Relaxed structures from a DFT study of a vacancy of As next to interstitial H in AlAs (F-43m)

They can include metastable forms and reference structures, such as a clean host or a free molecule. Learned potentials proposed many of the starting structures, and made any amorphous part.

A periodic cell (Al128As127H, charge +2), relaxed in r2SCAN:
256
Lattice="-11.3574 11.3574 11.3574 11.3574 -11.3574 11.3574 11.3574 11.3574 -11.3574" pbc="T T T"
Al 11.365 8.518 -8.518
Al 8.567 11.369 -8.53
As 7.098 7.097 -7.097
As 12.776 7.098 -7.096
As 9.938 9.937 -7.097
As 7.105 12.745 -7.09
Al 11.355 5.68 -5.679
Al 17.029 5.683 -5.682
Al 8.517 8.518 -5.678
Al 14.195 8.514 -5.675
Al 5.665 11.369 -5.629
As 7.099 4.259 -4.258
As 12.776 4.259 -4.258
As 4.265 7.095 -4.255
As 9.935 7.1 -4.261
As 15.612 7.091 -4.251
As 7.098 9.937 -4.257
As 12.776 9.936 -4.258
As 9.94 12.77 -4.255
As 4.256 12.779 -4.226
Al 5.676 2.841 -2.841
Al 11.363 2.846 -2.832
Al 2.835 5.675 -2.836
Al 8.516 5.68 -2.841
Al 14.189 5.672 -2.832
Al 5.677 8.518 -2.83
Al 11.354 8.519 -2.841
Al 2.828 11.349 -2.815
Al 8.517 11.358 -2.83
Al 5.686 14.207 -2.815
Al 2.838 17.038 -2.832
As 1.424 1.422 -1.424
As 7.094 1.421 -1.422
As 12.795 1.427 -1.4
As 18.474 1.466 -1.449
As 15.608 4.24 -1.4
As 4.259 4.261 -1.421
As 9.937 4.259 -1.42
As 1.419 7.1 -1.421
As 7.099 7.098 -1.42
As 12.776 7.098 -1.42
As 4.258 9.935 -1.413
As 9.937 9.936 -1.42
As 1.414 12.78 -1.413
As 7.1 12.776 -1.413
As 4.255 15.621 -1.413
As 1.417 18.458 -1.419
Al 5.676 0.003 -0.001
Al 11.324 0.03 -0.024
Al 2.843 2.84 0
Al 8.505 2.848 -0.008
Al 0.006 5.68 0
Al 5.676 5.681 -0.001
Al 11.363 5.672 -0.006
Al 2.837 8.516 0.006
Al 8.521 8.514 0
Al -0.005 11.357 0.005
Al 5.678 11.357 0.006
Al 2.837 14.198 0.005
Al 0.002 17.033 -0.003
Al 14.247 2.788 0.052
H 15.205 1.829 1.01
As 1.425 -1.422 1.421
As 7.092 -1.419 1.419
As -1.388 1.421 1.419
As 4.258 1.42 1.42
As 9.92 1.422 1.418
As 12.795 4.24 1.413
As 1.424 4.263 1.418
As 7.094 4.262 1.419
As 4.259 7.099 1.419
As 9.944 7.091 1.417
As 1.418 9.94 1.419
As 7.1 9.934 1.418
As -1.422 12.778 1.421
As 4.258 12.777 1.42
As 9.936 12.776 1.42
As 1.417 15.618 1.421
As 7.095 15.616 1.419
As -1.417 18.452 1.427
As 18.463 -1.428 1.452
Al 5.673 -2.839 2.84
Al 2.844 -0.001 2.841
Al 8.502 0 2.839
Al 0.023 2.85 2.848
Al 5.676 2.841 2.837
Al 11.324 2.864 2.81
Al 2.843 5.683 2.84
Al 8.513 5.683 2.833
Al 14.171 5.711 2.81
Al 0.003 8.526 2.843
Al 5.678 8.519 2.836
Al 11.352 8.522 2.833
Al -2.841 11.362 2.841
Al 2.836 11.36 2.838
Al 8.516 11.357 2.836
Al -0.004 14.198 2.838
Al 5.675 14.199 2.838
Al -2.84 17.027 2.839
Al 2.837 17.038 2.838
Al -2.813 5.712 2.85
Al 13.905 -0.261 3.101
Al 17.296 3.13 3.101
As 7.095 -4.258 4.258
As 4.256 -1.423 4.263
As 9.93 -1.418 4.258
As 15.648 -1.428 4.268
As 1.424 1.419 4.262
As 7.092 1.421 4.259
As 12.746 1.466 4.279
As -1.418 4.261 4.257
As 4.257 4.259 4.258
As 9.931 4.263 4.259
As 15.569 4.289 4.279
As 1.418 7.099 4.257
As 7.096 7.1 4.257
As 12.772 7.104 4.26
As -1.422 9.94 4.258
As 4.257 9.938 4.254
As 9.935 9.939 4.257
As -4.257 12.779 4.263
As 1.416 12.778 4.256
As 7.097 12.778 4.254
As -1.42 15.617 4.261
As 4.257 15.619 4.256
Al 11.349 -5.685 5.684
Al 14.179 -2.865 5.704
Al 8.508 -2.843 5.683
Al 0.008 0.001 5.679
Al 5.673 -0.001 5.678
Al 11.323 -0.011 5.707
Al 2.843 2.841 5.681
Al 8.508 2.84 5.675
Al 14.204 2.831 5.729
Al -2.815 2.856 5.704
Al -5.669 5.712 5.707
Al 0.005 5.686 5.684
Al 5.681 5.675 5.671
Al 11.353 5.682 5.673
Al -2.836 8.527 5.683
Al 2.837 8.522 5.67
Al 8.521 8.514 5.67
Al -5.679 11.362 5.678
Al -0.006 11.364 5.675
Al 5.677 11.358 5.664
Al -2.837 14.197 5.683
Al 2.83 14.205 5.667
Al 8.513 14.198 5.671
Al -5.681 17.027 5.679
As 7.097 -7.095 7.093
As 12.777 -7.097 7.097
As 9.934 -4.259 7.099
As 7.095 -1.419 7.097
As 12.773 -1.418 7.102
As 4.257 1.419 7.098
As 9.926 1.429 7.106
As -4.262 4.261 7.102
As 1.417 4.258 7.097
As 7.095 4.26 7.098
As 12.771 4.264 7.101
As -1.421 7.101 7.099
As 4.249 7.091 7.088
As 9.936 7.098 7.096
As -4.261 9.94 7.097
As 1.415 9.938 7.093
As 7.096 9.939 7.092
As -7.099 12.778 7.098
As -1.413 12.78 7.106
As 4.256 12.779 7.082
Al 11.363 -8.518 8.517
Al 8.511 -5.676 8.516
Al 5.671 -2.836 8.514
Al 11.349 -2.844 8.524
Al 2.837 0.002 8.516
Al 8.509 -0.004 8.522
Al 0.002 2.843 8.522
Al 5.678 2.835 8.514
Al 11.355 2.839 8.525
Al -2.836 5.686 8.524
Al 2.838 5.672 8.517
Al 8.521 5.673 8.511
Al -5.676 8.526 8.523
Al -0.004 8.524 8.515
Al 5.688 8.491 8.485
Al 11.362 8.513 8.511
Al 8.544 11.347 8.486
Al -8.515 11.357 8.515
Al -2.844 11.364 8.514
Al 2.813 11.387 8.486
Al 5.648 14.222 8.487
As 9.938 -7.093 9.933
As 7.097 -4.253 9.934
As 4.257 -1.416 9.935
As 9.936 -1.417 9.937
As 1.417 1.419 9.936
As 7.095 1.421 9.938
As -1.423 4.258 9.937
As 4.255 4.253 9.934
As 9.935 4.26 9.939
As -4.262 7.099 9.937
As 1.413 7.096 9.933
As 7.095 7.096 9.936
As -7.1 9.94 9.938
As -1.427 9.938 9.934
As 4.211 9.918 9.908
As 9.939 9.94 9.936
Al 5.938 11.096 11.068
Al 5.648 -5.647 11.333
Al 2.83 -2.827 11.349
Al 5.686 5.655 11.348
Al 8.542 8.493 11.341
Al -11.335 11.349 11.348
Al 8.566 -8.526 11.366
Al 8.513 -2.831 11.357
Al -0.004 0.002 11.356
Al 5.675 0.002 11.356
Al -2.839 2.841 11.363
Al 2.837 2.834 11.357
Al 8.519 2.834 11.356
Al -5.68 5.683 11.362
Al -0.003 5.672 11.358
Al -8.514 8.516 11.356
Al -2.849 8.522 11.357
Al 2.846 8.468 11.366
As 7.117 -7.068 12.731
As 1.389 9.918 12.731
As 4.256 -4.242 12.775
As 9.944 -4.248 12.768
As 1.415 -1.416 12.776
As 7.097 -1.414 12.777
As 4.257 1.42 12.777
As 1.414 4.253 12.775
As 7.1 4.253 12.778
As -7.1 7.099 12.778
As -1.432 7.091 12.768
As 4.256 7.066 12.776
Al 5.677 -2.824 14.197
Al 2.836 0.002 14.194
Al -0.005 2.835 14.197
Al 5.678 2.833 14.198
Al -2.849 5.675 14.201
Al 2.828 5.655 14.206
Al -0.034 8.49 14.208
Al 5.665 8.468 14.185
As 7.096 -4.252 15.615
As 4.257 -1.414 15.617
As 1.418 1.421 15.615
As -1.422 4.26 15.615
As 4.258 4.253 15.619
As 1.416 7.095 15.615
Al 2.837 -2.831 17.032
Al 0.003 -0.004 17.029
Al 2.837 2.834 17.038
As -1.413 1.429 18.445
As 4.249 -4.248 18.464
As 1.418 -1.417 18.455
